Relaxed point defects in ZnSnAsP (I212121)

Each is one defect in a periodic cell, named by the atoms that it adds and removes. Nearby atoms may have rearranged, and its site needn't be the most stable one. Unless it was free, the lattice is the bulk crystal's, which may come from another functional.

One interstitial H atom (As12HP12Sn12Zn12, charge +1), relaxed in r2SCAN:
49
Lattice="-2.8685 -8.6489 -5.7786 2.8685 -8.6489 5.7786 -11.4738 0 0" pbc="T T T"
H -13.568 -8.195 -5.009
Zn -8.595 -7.202 -4.455
Sn -5.751 -10.069 -4.36
Sn -11.367 -10.202 -4.317
Zn -3.242 -6.793 -4.083
As -7.334 -11.521 -2.897
As -1.606 -11.538 -2.902
As -9.848 -8.643 -2.903
As -4.162 -8.647 -2.859
As -7.341 -5.765 -2.907
As -1.531 -5.692 -2.841
Sn -5.723 -12.961 -1.456
Sn -11.466 -12.946 -1.425
Sn -11.46 -7.236 -1.428
Sn -5.765 -7.19 -1.403
Zn -8.597 -10.082 -1.346
Zn -2.841 -10.081 -1.34
Zn -8.6 -4.346 -1.349
Zn -2.883 -4.294 -1.319
P -4.311 -17.199 -0.013
P -7.145 -14.503 -0.022
P -1.509 -14.436 -0.03
P -10.033 -11.42 -0.005
P -4.326 -11.396 -0.028
P -7.193 -8.728 0.008
P -1.422 -8.75 0
P -10.039 -5.677 -0.015
P -4.287 -5.68 0
P -7.12 -3.03 -0.032
P -1.439 -2.974 0.024
Zn -5.756 -10.069 1.324
Zn 0.013 -10.083 1.344
Zn -5.703 -4.339 1.343
Zn 0.011 -4.34 1.326
Sn -8.581 -12.964 1.379
Sn -2.924 -12.905 1.428
Sn -8.614 -7.194 1.433
Sn -2.851 -7.208 1.419
As -6.981 -11.559 2.86
As -1.261 -11.528 2.878
As -4.454 -8.658 2.86
As 1.261 -8.635 2.891
As -1.255 -5.765 2.879
As -7.017 -5.746 2.887
Sn -8.651 -10.179 4.269
Sn -2.856 -10.091 4.334
Zn -0.021 -7.214 4.432
Zn -5.666 -7.143 4.358
P -6.952 -8.768 5.583

One interstitial H atom (As12HP12Sn12Zn12, charge -1), loosely relaxed in r2SCAN:
49
Lattice="-2.8685 -8.6489 -5.7786 2.8685 -8.6489 5.7786 -11.4738 0 0" pbc="T T T"
Zn -2.798 -7.204 -4.497
Sn -11.467 -10.025 -4.39
Zn -8.589 -7.191 -4.44
Sn -5.827 -10.114 -4.27
As -4.126 -8.647 -2.952
As -1.572 -11.507 -2.928
As -9.866 -8.626 -2.884
As -7.317 -5.746 -2.909
As -1.584 -5.742 -2.923
As -7.426 -11.54 -2.793
Sn -5.763 -7.254 -1.467
Sn -11.462 -12.956 -1.446
Sn -5.713 -12.963 -1.426
Zn -2.844 -10.064 -1.39
Sn -11.463 -7.161 -1.439
Zn -2.972 -4.401 -1.421
Zn -8.606 -4.27 -1.407
Zn -8.674 -10.083 -1.292
P -9.977 -17.159 -0.074
P -4.289 -17.217 0.017
P -7.14 -14.471 0.011
P -1.413 -14.502 -0.017
P -10.077 -11.433 0.036
P -4.267 -11.408 -0.034
P -7.183 -8.756 -0.013
P -1.417 -8.722 -0.031
P -4.376 -5.736 -0.026
P -10.003 -5.639 -0.025
P -7.17 -2.959 -0.009
P -1.867 -3.454 0.428
Zn -5.723 -10.089 1.315
Zn -5.749 -4.314 1.337
H -2.725 -4.177 1.275
Sn -2.847 -12.959 1.399
Sn -8.562 -12.92 1.443
Zn 0.019 -10.017 1.365
Sn -8.603 -7.209 1.422
Sn -2.857 -7.209 1.413
Zn 0.056 -4.416 1.422
As -6.997 -11.454 2.875
As -1.266 -11.502 2.871
As 1.352 -8.663 2.897
As -4.453 -8.643 2.87
As -7.001 -5.757 2.878
As -1.244 -5.858 2.97
Sn -2.863 -10.083 4.35
Zn -5.674 -7.161 4.427
Sn -8.693 -10.218 4.528
Zn 0.059 -7.284 4.452

One interstitial H atom (As12HP12Sn12Zn12, atomic moments summing to 0.6 μB), loosely relaxed in r2SCAN:
49
Lattice="-2.8685 -8.6489 -5.7786 2.8685 -8.6489 5.7786 -11.4738 0 0" pbc="T T T"
Zn -2.844 -7.202 -4.467
Sn -11.465 -10.061 -4.361
Zn -8.612 -7.201 -4.432
Sn -5.812 -10.072 -4.276
As -1.586 -11.513 -2.898
As -9.872 -8.638 -2.876
As -4.132 -8.64 -2.908
As -7.33 -5.767 -2.902
As -1.59 -5.76 -2.917
As -7.403 -11.526 -2.816
Sn -11.471 -12.964 -1.432
Sn -5.726 -12.974 -1.435
Zn -2.87 -10.077 -1.358
Sn -11.474 -7.187 -1.431
Sn -5.767 -7.244 -1.438
Zn -2.953 -4.377 -1.438
Zn -8.582 -4.316 -1.361
Zn -8.663 -10.091 -1.296
P -10.005 -17.175 -0.029
P -4.312 -17.209 0.019
P -7.158 -14.499 0
P -1.426 -14.509 -0.01
P -10.073 -11.435 0.031
P -4.291 -11.438 -0.014
P -7.186 -8.766 0.007
P -1.436 -8.731 -0.015
P -10.011 -5.669 -0.013
P -4.352 -5.714 -0.031
P -7.17 -2.968 0.001
P -1.774 -3.342 0.334
H -2.624 -4.106 1.205
Zn -5.714 -10.08 1.323
Zn -5.724 -4.306 1.334
Sn -8.588 -12.956 1.421
Sn -2.86 -12.974 1.416
Zn 0 -10.043 1.352
Sn -8.586 -7.206 1.431
Sn -2.867 -7.204 1.417
Zn 0.075 -4.398 1.411
As -6.972 -11.531 2.874
As -1.28 -11.503 2.868
As 1.3 -8.652 2.897
As -4.465 -8.646 2.881
As -6.995 -5.752 2.885
As -1.244 -5.834 2.945
Sn -8.571 -10.11 4.364
Sn -2.872 -10.086 4.354
Zn -5.702 -7.172 4.411
Zn 0.019 -7.26 4.468

One interstitial Cu atom (As12CuP12Sn12Zn12, charge -1), relaxed in r2SCAN:
49
Lattice="-2.8685 -8.6489 -5.7786 2.8685 -8.6489 5.7786 -11.4738 0 0" pbc="T T T"
Sn -11.502 -10.113 -4.381
Sn -5.764 -10.028 -4.364
Zn -2.893 -7.304 -4.446
Zn -8.64 -7.216 -4.425
As -1.622 -11.57 -2.916
As -9.91 -8.687 -2.905
As -4.189 -8.665 -2.895
As -7.32 -5.887 -2.863
As -1.627 -5.82 -2.946
As -7.376 -11.47 -2.823
Sn -11.507 -7.236 -1.452
Zn -2.812 -4.299 -1.481
Sn -11.526 -13.046 -1.445
Zn -2.904 -10.116 -1.401
Zn -8.608 -4.403 -1.398
Sn -5.742 -12.958 -1.345
Zn -8.721 -10.097 -1.273
Sn -5.624 -7.154 -1.2
P -1.454 -2.981 -0.052
P -9.981 -17.159 -0.029
P -4.385 -17.222 -0.027
P -1.448 -14.563 0.033
P -7.191 -14.508 0.001
P -10.125 -11.507 -0.005
P -4.306 -11.429 0.03
P -7.281 -8.807 -0.012
P -1.451 -8.791 -0.044
P -10.067 -5.713 -0.024
P -7.21 -3.02 -0.021
P -3.947 -5.301 0.307
Zn -5.848 -10.118 1.324
Zn -0.045 -10.12 1.328
Zn 0.006 -4.363 1.311
Sn -8.647 -12.991 1.418
Sn -8.659 -7.285 1.408
Sn -2.828 -7.241 1.444
Zn -5.78 -4.283 1.401
Sn -2.936 -13.048 1.451
Cu -2.577 -4.143 1.74
As -4.503 -8.681 2.842
As -7.031 -11.583 2.889
As -1.326 -11.56 2.851
As 1.241 -8.707 2.9
As -7.05 -5.808 2.851
As -1.218 -5.834 2.975
Sn -2.921 -10.132 4.322
Sn -8.557 -10.068 4.373
Zn -5.701 -7.187 4.38
Zn 0.043 -7.305 4.517

One interstitial Cu atom (As32CuP32Sn32Zn32, charge +1), loosely relaxed in r2SCAN:
129
Lattice="-11.4738 11.5318 0 -11.4738 -11.5318 0 -11.4738 0 11.5572" pbc="T T T"
P -12.904 -8.736 0.006
P -18.647 -2.978 0.01
P -12.907 -2.981 0.01
P -7.161 -2.979 0.009
P -18.644 2.785 0.01
P -12.892 2.755 0
P -7.182 2.803 0.007
P -15.777 5.81 0
Zn -11.455 -10.069 1.333
Zn -5.756 -4.351 1.333
Zn -17.205 -4.322 1.343
Zn -11.47 -4.327 1.345
Zn -17.225 1.416 1.338
Zn -5.742 1.467 1.343
Cu -14.232 7.167 1.329
Zn -11.456 7.23 1.337
Sn -14.345 -7.203 1.429
Sn -8.603 -7.202 1.429
Sn -20.089 -1.448 1.429
Sn -14.345 -1.446 1.432
Sn -8.606 -1.449 1.437
Sn -2.852 -1.324 1.423
Zn -11.461 1.418 1.353
Sn -14.372 4.209 1.437
Sn -8.613 4.335 1.435
As -15.943 -8.642 2.891
As -18.477 -5.759 2.89
As -12.739 -5.766 2.89
As -21.693 -2.878 2.898
As -15.946 -2.883 2.891
As -10.206 -2.888 2.893
As -24.183 0.042 2.914
As -18.485 -0.015 2.894
As -12.741 -0.009 2.897
As -6.997 0.005 2.874
As -15.981 2.839 2.925
As -21.675 2.892 2.889
As -10.203 2.876 2.88
As -18.472 5.764 2.901
As -12.783 5.751 2.89
As -15.884 8.638 2.855
Sn -20.083 -4.319 4.346
Sn -14.346 -4.325 4.347
Sn -20.086 1.439 4.347
Sn -8.601 1.44 4.346
Sn -14.341 -10.064 4.36
Zn -17.208 -7.202 4.435
Zn -22.939 -1.435 4.445
Zn -17.205 -1.449 4.44
Zn -11.465 -1.446 4.439
Sn -14.351 1.414 4.365
Zn -22.944 4.33 4.437
Sn -20.084 7.206 4.354
Sn -14.349 7.203 4.436
Zn -17.214 10.104 4.425
Zn -17.221 4.321 4.45
Zn -11.435 4.293 4.455
P -18.64 -8.557 5.767
P -21.513 -5.853 5.784
P -15.777 -5.86 5.786
P -24.367 -2.777 5.794
P -18.647 -2.788 5.774
P -12.906 -2.79 5.771
P -27.233 -0.103 5.769
P -21.511 -0.095 5.793
P -15.782 -0.111 5.803
P -10.039 -0.088 5.779
P -24.375 2.992 5.786
P -18.654 2.972 5.78
P -12.922 2.98 5.764
P -21.514 5.668 5.79
P -15.797 5.655 5.814
P -18.632 8.744 5.761
Zn -20.077 -7.215 7.111
Zn -14.341 -7.198 7.124
Zn -14.333 -1.454 7.126
Zn -25.816 -1.439 7.133
Zn -20.075 -1.446 7.127
Zn -8.585 -1.425 7.104
Zn -20.08 4.324 7.13
Zn -14.333 4.322 7.135
Sn -17.209 -10.104 7.192
Sn -22.941 -4.326 7.225
Sn -17.213 -4.324 7.204
Sn -11.478 -4.324 7.206
Sn -22.952 1.441 7.214
Sn -17.215 1.441 7.214
Sn -11.472 1.453 7.197
Sn -17.228 7.212 7.226
As -21.323 8.645 8.647
As -21.345 -8.645 8.662
As -24.548 -5.764 8.673
As -18.823 -5.758 8.658
As -27.085 -2.884 8.672
As -21.338 -2.884 8.679
As -15.615 -2.881 8.676
As -30.281 0.004 8.663
As -24.55 -0.004 8.671
As -18.819 0.002 8.672
As -13.079 0.014 8.653
As -27.072 2.868 8.655
As -21.346 2.882 8.676
As -15.612 2.888 8.668
As -24.548 5.769 8.679
As -18.825 5.766 8.679
Sn -22.947 -7.205 10.127
Sn -17.245 -7.245 10.077
Sn -28.691 -1.442 10.127
Sn -22.952 -1.444 10.132
Sn -17.219 -1.438 10.127
Sn -11.424 -1.393 10.066
Sn -22.954 4.322 10.132
Sn -17.215 4.329 10.131
Zn -25.813 -4.323 10.219
Zn -20.072 -4.326 10.224
Zn -25.819 1.424 10.213
Zn -20.077 1.441 10.223
Zn -31.541 1.45 10.2
Zn -14.327 1.462 10.204
Zn -25.812 7.212 10.195
Zn -20.081 7.212 10.224
P -32.974 0.107 11.549
P -15.796 0.133 11.527
P -27.251 -5.668 11.551
P -21.511 -5.67 11.554
P -27.254 0.088 11.554
P -21.507 0.084 11.554
P -21.529 5.865 11.553
P -24.378 8.627 11.554

One interstitial S atom (As12P12SSn12Zn12, charge -2), relaxed in r2SCAN:
49
Lattice="-2.8685 -8.6489 -5.7786 2.8685 -8.6489 5.7786 -11.4738 0 0" pbc="T T T"
Sn -5.759 -10.109 -4.438
Zn -8.592 -7.151 -4.363
Zn -2.908 -7.168 -4.427
Sn -11.587 -10.048 -4.338
As -9.887 -8.681 -2.886
As -4.128 -8.686 -2.928
As -1.616 -5.741 -2.885
As -1.621 -11.553 -2.847
As -7.288 -5.749 -2.836
As -7.295 -11.5 -2.733
Sn -11.488 -7.222 -1.453
Sn -11.461 -12.977 -1.424
Sn -5.744 -12.976 -1.375
Sn -5.723 -7.317 -1.432
Zn -8.627 -10.11 -1.293
Zn -2.875 -10.095 -1.337
Zn -8.67 -4.341 -1.341
Zn -2.86 -4.254 -1.333
P -10.045 -17.09 -0.001
P -4.305 -17.014 0.002
P -7.165 -14.521 0.041
P -1.444 -14.52 -0.049
P -10.042 -11.459 0.002
P -4.3 -11.447 -0.004
P -7.201 -8.783 0.02
P -1.402 -8.78 -0.022
P -4.3 -5.869 -0.004
P -10.037 -5.73 -0.004
S -4.305 -2.998 0
P -7.399 -2.93 0.017
P -1.21 -2.931 -0.026
Zn -5.714 -10.092 1.333
Zn 0.018 -10.11 1.296
Zn 0.07 -4.337 1.329
Zn -5.754 -4.243 1.327
Sn -8.617 -12.978 1.421
Sn -2.861 -12.976 1.369
Sn -2.879 -7.314 1.429
Sn -8.589 -7.222 1.448
As -1.315 -11.504 2.732
As -6.978 -11.552 2.837
As -1.312 -5.746 2.829
As -4.476 -8.681 2.928
As 1.28 -8.679 2.882
As -6.99 -5.737 2.879
Sn -8.491 -10.05 4.33
Sn -2.845 -10.107 4.435
Zn -5.708 -7.169 4.424
Zn -0.021 -7.155 4.363

One interstitial S atom (As12P12SSn12Zn12), loosely relaxed in r2SCAN:
49
Lattice="-2.8685 -8.6489 -5.7786 2.8685 -8.6489 5.7786 -11.4738 0 0" pbc="T T T"
Zn -8.599 -7.237 -4.466
Sn -11.382 -10.359 -4.27
Sn -5.755 -10.088 -4.334
Zn -3.123 -6.933 -4.16
As -7.33 -11.541 -2.878
As -9.907 -8.67 -2.938
As -4.136 -8.682 -2.864
As -7.353 -5.804 -2.897
As -1.637 -11.594 -2.828
As -1.6 -5.645 -2.771
Sn -11.512 -13.012 -1.371
Sn -5.634 -12.888 -1.436
Zn -8.653 -10.1 -1.358
Sn -11.483 -7.212 -1.449
Sn -5.759 -7.243 -1.421
Zn -2.814 -10.068 -1.307
Zn -8.595 -4.376 -1.343
Zn -2.957 -4.285 -1.285
P -7.03 -14.444 -0.054
P -4.309 -17.229 -0.004
P -10.043 -11.477 0.008
P -4.311 -11.317 0.029
P -7.214 -8.767 -0.004
P -1.366 -8.762 0.007
P -4.279 -5.759 -0.018
P -10.037 -5.706 -0.002
P -7.073 -3.104 -0.031
S -10.065 -16.076 0.08
P -1.568 -14.443 0.06
P -1.508 -3.06 0.088
Zn -5.612 -4.341 1.275
Sn -8.595 -13.061 1.364
Zn -5.814 -10.075 1.384
Zn 0.034 -10.114 1.377
Sn -2.833 -7.259 1.416
Sn -8.614 -7.239 1.443
Zn 0.009 -4.382 1.354
Sn -2.957 -12.895 1.456
As -7.03 -11.661 2.826
As -7.071 -5.623 2.751
As -1.314 -11.505 2.908
As 1.284 -8.677 2.946
As -4.512 -8.597 2.884
As -1.255 -5.794 2.895
Zn -5.571 -6.809 4.2
Sn -8.716 -10.354 4.289
Sn -2.926 -10.07 4.355
Zn -0.017 -7.221 4.463
P -6.67 -9.331 5.269

One interstitial S atom (As12P12SSn12Zn12, charge -1, atomic moments summing to 0.6 μB), relaxed in r2SCAN:
49
Lattice="-2.8685 -8.6489 -5.7786 2.8685 -8.6489 5.7786 -11.4738 0 0" pbc="T T T"
Sn -5.723 -10.067 -4.462
Zn -2.912 -7.174 -4.436
Zn -8.596 -7.132 -4.381
Sn -11.593 -10.044 -4.328
As -4.111 -8.684 -2.917
As -9.902 -8.65 -2.903
As -1.605 -5.762 -2.891
As -1.625 -11.553 -2.85
As -7.313 -11.477 -2.804
As -7.3 -5.756 -2.822
Sn -11.472 -12.978 -1.424
Sn -5.733 -12.975 -1.421
Sn -5.732 -7.334 -1.438
Sn -11.488 -7.223 -1.426
Zn -8.668 -10.084 -1.321
Zn -2.871 -10.105 -1.331
Zn -8.666 -4.334 -1.334
Zn -2.819 -4.306 -1.329
P -10.044 -17.098 0
P -4.305 -17.018 0.001
P -7.161 -14.501 0.012
P -1.45 -14.499 -0.021
P -10.038 -11.465 -0.002
P -4.3 -11.45 -0.003
P -7.205 -8.804 0.004
P -1.399 -8.802 -0.007
P -4.301 -5.897 -0.004
P -10.039 -5.715 -0.001
S -4.303 -3.042 0
P -7.386 -2.927 0.034
P -1.221 -2.924 -0.041
Zn -5.723 -10.104 1.326
Zn 0.067 -10.084 1.316
Zn -5.789 -4.304 1.324
Zn 0.059 -4.328 1.327
Sn -8.606 -12.979 1.421
Sn -2.871 -12.974 1.418
Sn -2.874 -7.332 1.434
Sn -8.59 -7.224 1.423
As -6.975 -11.553 2.843
As -1.291 -11.476 2.8
As -1.305 -5.754 2.815
As -4.493 -8.683 2.916
As 1.296 -8.649 2.9
As -7.001 -5.759 2.886
Sn -8.484 -10.045 4.32
Zn -5.705 -7.177 4.431
Zn -0.019 -7.135 4.378
Sn -2.881 -10.068 4.46

One interstitial N atom (As12NP12Sn12Zn12, charge -3), loosely relaxed in r2SCAN:
49
Lattice="-2.8685 -8.6489 -5.7786 2.8685 -8.6489 5.7786 -11.4738 0 0" pbc="T T T"
Zn -8.637 -7.145 -4.542
Sn -11.494 -10.048 -4.403
Zn -2.82 -7.253 -4.448
Sn -5.797 -9.989 -4.251
As -1.572 -11.539 -2.927
As -9.902 -8.595 -2.935
As -4.182 -8.543 -2.858
As -7.307 -5.84 -2.949
As -1.559 -5.741 -2.947
As -7.51 -11.317 -2.764
Sn -5.717 -12.968 -1.834
Zn -8.59 -4.348 -1.493
Sn -11.489 -12.971 -1.406
Zn -2.892 -10.072 -1.439
Sn -11.489 -7.186 -1.441
Zn -2.878 -4.324 -1.442
Zn -8.744 -9.971 -1.227
Sn -5.614 -6.978 -1.212
P -7.113 -14.452 -0.172
P -4.334 -11.469 -0.172
P -1.403 -8.815 -0.066
P -9.982 -5.684 -0.055
P -4.325 -17.206 -0.018
P -1.415 -14.525 0.018
P -10.085 -11.444 0.049
P -7.192 -8.704 -0.039
P -7.222 -3.002 -0.023
P -3.931 -5.188 0.541
P -1.803 -3.385 0.496
Zn -5.766 -10.139 1.207
Sn -2.959 -12.986 1.338
Sn -8.514 -12.969 1.35
Zn -0.006 -10.075 1.391
Sn -8.615 -7.258 1.43
Sn -2.807 -7.303 1.431
Zn 0.113 -4.454 1.395
N -2.885 -4.256 1.485
Zn -5.873 -4.205 1.488
As -1.335 -11.566 2.837
As -6.987 -11.505 2.827
As -4.462 -8.742 2.835
As 1.367 -8.746 2.922
As -1.105 -5.99 2.942
As -7.059 -5.78 2.907
Sn -2.875 -10.132 4.357
Zn -5.682 -7.223 4.384
Sn -8.68 -10.317 4.536
Zn 0.117 -7.347 4.479
P -7.137 -8.538 5.693

One interstitial N atom (As12NP12Sn12Zn12, charge -1), loosely relaxed in r2SCAN:
49
Lattice="-2.8685 -8.6489 -5.7786 2.8685 -8.6489 5.7786 -11.4738 0 0" pbc="T T T"
Zn -2.994 -7.31 -4.609
Zn -8.574 -7.177 -4.439
Sn -11.228 -10.184 -4.31
Sn -5.827 -10.17 -4.309
As -1.569 -5.871 -3.116
As -1.551 -11.487 -2.933
As -4.213 -8.675 -2.915
As -7.37 -5.7 -2.851
As -7.376 -11.588 -2.809
As -9.757 -8.643 -2.847
Sn -11.469 -7.201 -1.54
Zn -2.888 -4.532 -1.497
Sn -11.47 -12.963 -1.42
Sn -5.704 -12.948 -1.374
Zn -2.921 -10.083 -1.369
Sn -5.795 -7.251 -1.412
Zn -8.636 -10.126 -1.26
Zn -8.576 -4.204 -1.237
P -1.399 -8.763 -0.131
P -10.051 -5.655 -0.051
P -4.277 -17.204 0.017
P -1.514 -14.453 -0.027
P -10.027 -11.502 0.03
P -4.27 -5.776 -0.035
P -1.632 -3.128 0.006
P -7.115 -14.436 0.052
P -4.361 -11.349 0.075
P -7.195 -8.774 0.063
P -6.939 -3.087 0.076
Zn -0.044 -10.14 1.209
Sn -2.702 -7.2 1.342
Zn 0.046 -4.255 1.284
Sn -2.911 -12.933 1.431
Sn -8.646 -7.209 1.428
Zn -5.606 -4.476 1.413
Zn -5.747 -9.983 1.492
Sn -8.398 -12.779 1.628
As 1.039 -8.573 2.743
As -4.242 -8.581 2.84
As -1.234 -11.565 2.852
As -7.018 -5.831 2.931
As -1.239 -5.663 2.864
As -6.793 -10.797 3.632
Sn -2.778 -10.124 4.362
Sn -9.136 -10.017 4.406
Zn -5.475 -7.116 4.396
Zn -0.071 -7.143 4.422
P -6.57 -8.962 5.314
N -8.164 -8.663 5.643

One interstitial N atom (As12NP12Sn12Zn12, charge -2, atomic moments summing to 0.6 μB), loosely relaxed in r2SCAN:
49
Lattice="-2.8685 -8.6489 -5.7786 2.8685 -8.6489 5.7786 -11.4738 0 0" pbc="T T T"
Zn -2.822 -7.259 -4.471
Zn -8.631 -7.176 -4.489
Sn -11.494 -10.051 -4.399
Sn -5.795 -10.027 -4.227
As -1.548 -5.766 -2.983
As -1.594 -11.522 -2.923
As -9.896 -8.62 -2.913
As -4.178 -8.554 -2.865
As -7.326 -5.807 -2.938
As -7.457 -11.412 -2.765
Sn -5.718 -12.976 -1.617
Zn -2.866 -4.322 -1.558
Zn -8.607 -4.309 -1.476
Sn -11.48 -12.974 -1.438
Zn -2.894 -10.058 -1.413
Sn -11.48 -7.172 -1.444
Zn -8.713 -10.017 -1.257
Sn -5.671 -7.018 -1.255
P -7.134 -14.478 -0.092
P -4.308 -11.441 -0.098
P -1.414 -8.774 -0.059
P -4.307 -17.22 0.013
P -1.407 -14.512 0.012
P -10.087 -11.443 0.028
P -7.203 -8.719 -0.032
P -10.006 -5.649 -0.048
P -7.197 -3.001 -0.017
P -3.909 -5.332 0.366
P -1.851 -3.398 0.402
Zn -5.772 -10.12 1.248
Sn -2.929 -12.983 1.367
Sn -8.535 -12.947 1.369
Zn 0.015 -10.04 1.365
Sn -8.619 -7.235 1.418
N -2.859 -4.385 1.361
Zn 0.069 -4.427 1.405
Zn -5.795 -4.24 1.426
Sn -2.79 -7.313 1.494
As -7.018 -11.478 2.847
As -1.327 -11.515 2.815
As -4.472 -8.724 2.861
As 1.344 -8.691 2.912
As -7.023 -5.773 2.872
As -1.154 -5.925 2.99
Sn -2.869 -10.12 4.368
Zn -5.687 -7.2 4.394
Sn -8.699 -10.26 4.528
Zn 0.094 -7.319 4.503
P -7.127 -8.534 5.691

One interstitial Mg atom (As12MgP12Sn12Zn12, charge +2), relaxed in r2SCAN:
49
Lattice="-2.8685 -8.6489 -5.7786 2.8685 -8.6489 5.7786 -11.4738 0 0" pbc="T T T"
Zn -2.863 -7.214 -4.483
Sn -11.475 -10.125 -4.371
Sn -5.721 -9.941 -4.393
Zn -8.624 -7.22 -4.447
As -1.599 -11.556 -2.908
As -7.299 -11.526 -2.914
As -9.873 -8.683 -2.923
As -4.095 -8.63 -2.889
As -7.359 -5.772 -2.924
As -1.589 -5.816 -2.918
Sn -11.474 -13 -1.457
Sn -5.81 -7.268 -1.502
Sn -11.465 -7.246 -1.457
Zn -2.864 -4.358 -1.46
Zn -2.875 -10.14 -1.373
Zn -8.602 -4.347 -1.351
Sn -5.74 -13 -1.308
Zn -8.666 -10.08 -1.325
P -4.339 -17.169 -0.057
P -1.407 -8.823 -0.054
P -1.418 -2.924 -0.062
P -10.032 -17.224 -0.01
P -7.208 -14.548 0.006
P -1.429 -14.527 -0.026
P -10.042 -11.479 -0.024
P -4.279 -11.448 0.01
P -7.177 -8.786 -0.015
P -4.313 -5.778 -0.039
P -10.039 -5.702 -0.042
P -7.172 -3.013 -0.014
Zn -5.749 -10.132 1.322
Zn 0.011 -10.141 1.311
Zn -5.806 -4.379 1.327
Zn 0.077 -4.324 1.298
Sn -8.625 -12.996 1.419
Sn -2.856 -13.01 1.415
Sn -2.886 -7.417 1.405
Sn -8.608 -7.222 1.393
Mg -2.865 -4.343 1.395
As 1.259 -8.672 2.835
As -6.995 -11.583 2.86
As -1.278 -11.551 2.861
As -4.509 -8.728 2.908
As -7.013 -5.809 2.881
As -1.306 -5.812 2.859
Sn -8.538 -10.053 4.254
Sn -2.868 -10.14 4.344
Zn 0.06 -7.251 4.428
Zn -5.744 -7.231 4.419

One interstitial Mg atom (As32MgP32Sn32Zn32), relaxed in r2SCAN:
129
Lattice="-11.4738 11.5318 0 -11.4738 -11.5318 0 -11.4738 0 11.5572" pbc="T T T"
P -18.677 -2.992 0.008
P -4.275 0.096 0.003
P -12.904 8.541 0.016
P -15.737 5.794 0.065
Sn -13.95 4.082 1.115
Zn -11.467 -10.077 1.332
Zn -17.201 -4.312 1.33
Zn -11.462 -4.306 1.331
Zn -5.77 -4.233 1.309
Zn -11.393 1.392 1.334
Zn -17.198 1.465 1.327
Zn -5.717 1.453 1.332
Sn -14.341 -7.19 1.418
Sn -8.618 -7.223 1.393
Sn -20.108 -1.449 1.432
Sn -14.34 -1.432 1.408
Sn -8.567 -1.432 1.433
Sn -8.606 4.328 1.417
Zn -11.538 7.123 1.38
Sn -14.341 10.064 1.443
As -15.832 2.952 2.756
As -15.936 -8.636 2.88
As -18.48 -5.752 2.876
As -12.73 -5.751 2.875
As -21.717 -2.907 2.883
As -15.934 -2.873 2.875
As -10.194 -2.866 2.873
As -24.214 0.014 2.881
As -18.462 0 2.858
As -12.737 0.009 2.873
As -6.987 0.022 2.894
As -21.665 2.887 2.892
As -10.236 2.921 2.876
As -18.504 5.774 2.885
Mg -15.644 5.78 2.894
As -12.955 5.767 2.874
As -15.826 8.593 3.011
Sn -14.343 -10.079 4.346
Sn -20.083 -4.309 4.344
Sn -14.342 -4.319 4.339
Sn -20.037 1.45 4.329
Sn -14.336 1.482 4.32
Sn -8.632 1.465 4.328
Zn -17.206 -7.192 4.419
Sn -8.62 -4.29 4.371
Zn -22.872 -1.368 4.419
Zn -17.192 -1.425 4.417
Zn -11.473 -1.429 4.429
Zn -22.939 4.336 4.421
Zn -11.541 4.413 4.374
Zn -17.202 10.087 4.424
Zn -17.243 4.246 4.464
Sn -13.927 7.464 4.654
P -18.678 -8.517 5.746
P -12.901 3.003 5.748
P -15.737 5.749 5.695
P -15.77 -5.857 5.775
P -21.556 -5.813 5.762
P -18.623 -2.779 5.757
P -12.899 -2.79 5.762
P -27.279 -0.057 5.781
P -21.444 -0.065 5.767
P -15.748 -0.08 5.756
P -10.048 -0.077 5.776
P -24.366 2.983 5.763
P -18.622 2.958 5.787
P -21.509 5.675 5.782
P -18.653 8.771 5.775
P -24.189 -2.402 6.084
Zn -20.115 -7.17 7.095
Zn -14.324 -7.197 7.112
Zn -20.036 -1.426 7.114
Zn -14.325 -1.436 7.108
Zn -8.626 -1.424 7.128
Zn -20.042 4.351 7.101
Zn -14.353 4.358 7.063
Sn -17.258 -10.051 7.189
Sn -17.205 -4.319 7.201
Sn -11.489 -4.329 7.215
Zn -25.894 -1.321 7.213
Sn -22.92 1.441 7.177
Sn -17.159 1.441 7.21
Sn -11.488 1.461 7.195
Sn -17.216 7.206 7.167
Sn -22.887 -4.233 7.261
As -24.543 -5.725 8.622
As -27.109 2.907 8.644
As -21.268 2.865 8.597
As -21.353 -8.629 8.653
As -18.809 -5.765 8.652
As -27.108 -2.879 8.662
As -21.26 -2.85 8.718
As -15.576 -2.898 8.662
As -30.301 0.014 8.66
As -24.496 0.013 8.661
As -18.762 0.007 8.659
As -13.074 0.007 8.661
As -15.575 2.915 8.657
As -24.544 5.743 8.691
As -18.803 5.784 8.664
As -21.355 8.647 8.667
Sn -22.962 -7.184 10.1
Sn -17.216 -7.185 10.142
Sn -28.728 -1.457 10.124
Sn -22.912 -1.424 10.134
Sn -17.162 -1.429 10.111
Zn -25.893 1.353 10.094
Sn -22.894 4.252 10.056
Sn -17.201 4.338 10.117
Sn -22.965 10.085 10.129
Zn -25.796 -4.307 10.191
Zn -20.041 -4.338 10.224
Zn -31.573 1.444 10.199
Zn -20.038 1.449 10.194
Zn -14.324 1.454 10.208
Zn -20.109 7.188 10.218
Zn -25.824 7.185 10.255
P -24.2 2.431 11.241
P -27.238 -5.651 11.535
P -21.509 -5.659 11.539
P -24.366 -2.96 11.545
P -18.622 -2.946 11.538
P -32.997 0.095 11.544
P -27.274 0.081 11.53
P -21.442 0.083 11.547
P -30.124 2.784 11.54
P -21.552 5.827 11.548
P -24.373 -8.722 11.554
P -18.627 2.799 11.553
